Relaxed surfaces of CdZn3O4 (I-42m)

Miller indices refer to the conventional cell with roughly a = 4.7 Å, c = 9.4 Å. A slab's termination, or an adsorbate's site, needn't be the most stable one. Unless it was free, the lattice is the bulk crystal's, which may come from another functional.

A (110) slab (4 Cd, 16 O and 12 Zn atoms), relaxed in r2SCAN with the first 16 atoms held:
32
Lattice="5.6987 0 0 -1.8246 5.3987 0 0 0 26.1422" pbc="T T F"
Zn 0 0 10.512
O -0.119 1.966 10.512
Cd 1.937 2.699 10.512
O 1.974 4.882 10.512
O -0.815 4.674 12.04
Zn 2.849 0 12.174
Zn -0.912 2.699 12.174
O 2.947 1.975 12.307
Cd 0 0 13.835
O 0.037 2.183 13.835
Zn 1.937 2.699 13.835
O 1.818 4.665 13.835
O 2.947 1.975 15.362
Zn 2.849 0 15.496
Zn -0.912 2.699 15.496
O -0.815 4.674 15.63
O 0.043 2.148 7.222
O 1.853 4.67 7.222
Cd 5.589 0.079 7.263
Zn 1.745 2.837 7.458
O 2.952 1.971 8.685
Zn 2.843 0.002 8.828
Zn 4.782 2.705 8.828
O -0.814 4.674 8.966
O -0.089 1.945 17.141
O 2.003 4.86 17.141
Cd 1.94 2.697 17.21
Zn -1.807 5.386 17.216
Zn 2.678 0.144 18.572
Zn 4.595 2.815 18.572
O -0.766 4.639 18.709
O 3.019 1.923 18.965

A (102) slab (7 Cd, 28 O and 21 Zn atoms), relaxed in r2SCAN:
56
Lattice="4.6986 0 0 0 13.193 0 0 0 24.5276" pbc="T T F"
O 1.492 6.519 7.23
O 1.078 3.337 7.311
Cd 2.211 1.591 7.394
O 1.226 9.799 7.415
O 1.187 12.978 7.359
Zn 2.148 4.827 7.603
Zn 2.146 8.209 7.566
Zn 2.14 11.407 7.617
Cd 0.012 6.507 8.847
Zn 0.004 9.804 8.939
O 3.636 11.457 8.852
Zn 0.022 13.1 8.919
Zn 0.022 3.168 8.953
O 3.493 4.712 9
O 3.471 8.28 8.987
O 3.631 1.533 9.051
O 1.304 3.18 10.49
O 1.085 0.011 10.612
Zn 2.374 1.517 10.604
Zn 2.37 4.832 10.642
Zn 2.36 8.115 10.632
O 1.11 9.655 10.614
O 1.273 6.463 10.696
Cd 2.367 11.44 10.658
O 3.653 8.105 12.126
Zn 0.034 6.445 12.24
O 3.454 1.375 12.255
Cd 0.03 3.153 12.264
O 3.454 4.93 12.273
Zn 0.035 9.749 12.264
Zn 0.034 13.053 12.288
O 3.653 11.393 12.402
O 1.273 13.035 13.831
Zn 2.37 1.473 13.886
Zn 2.374 4.788 13.923
O 1.085 6.294 13.916
Cd 2.367 8.058 13.869
O 1.11 9.843 13.913
Zn 2.36 11.383 13.896
O 1.304 3.125 14.038
O 3.493 1.594 15.527
O 3.631 4.772 15.476
O 3.471 11.218 15.541
Zn 0.022 3.137 15.574
Zn 0.022 6.398 15.608
Zn 0.004 9.694 15.589
O 3.636 8.041 15.676
Cd 0.012 12.991 15.68
Zn 2.148 1.478 16.925
Zn 2.14 8.091 16.91
Zn 2.146 11.29 16.961
Cd 2.211 4.715 17.134
O 1.226 9.699 17.113
O 1.078 2.968 17.216
O 1.187 6.52 17.169
O 1.492 12.979 17.297

A (114) slab (6 Cd, 24 O and 18 Zn atoms), relaxed in r2SCAN with the first 16 atoms held:
48
Lattice="6.6449 0 0 3.3224 8.0988 0 0 0 24.8332" pbc="T T F"
Cd 3.322 2.647 10.995
Zn 6.645 2.647 10.995
O 3.322 4.83 10.989
O 6.645 4.611 11.142
Zn 4.984 5.333 11.945
Zn 8.306 5.333 11.945
O 5.117 7.309 11.875
O 8.172 7.309 11.875
O 6.645 2.104 12.888
Cd 3.322 8.02 12.895
Zn 6.645 8.02 12.895
O 3.322 1.885 13.041
Zn 1.661 2.607 13.844
Zn 4.984 2.607 13.844
O 4.85 4.583 13.775
O 8.44 4.583 13.775
O 6.638 2.689 6.718
O 3.315 2.516 6.966
Zn 1.671 3.506 7.11
Zn 4.959 3.503 7.113
O 4.861 5.094 8.027
O 8.424 5.096 8.024
Cd 6.64 1.203 8.13
Zn 3.312 1.333 8.332
Zn 3.319 5.494 9.036
Cd 6.643 5.481 9.046
O 6.642 7.772 9.13
O 3.319 7.503 9.226
O 1.542 1.898 9.883
O 5.104 1.9 9.887
Zn 4.969 8.007 10.123
Zn 8.314 8.011 10.124
Zn 3.337 5.333 14.78
Cd 6.634 5.29 14.834
O 6.648 7.485 14.796
O 3.309 7.31 14.954
O 1.367 1.873 15.696
O 4.886 1.936 15.745
Zn 5.006 8.034 15.789
Zn 8.282 8.069 15.816
Zn 6.371 2.84 16.412
Cd 2.929 2.978 16.567
O 3.854 4.787 16.604
O 7.142 4.447 16.868
Zn 3.425 6.425 17.488
O 8.362 7.175 17.543
Zn 6.727 6.198 17.568
O 5.153 7.221 17.554
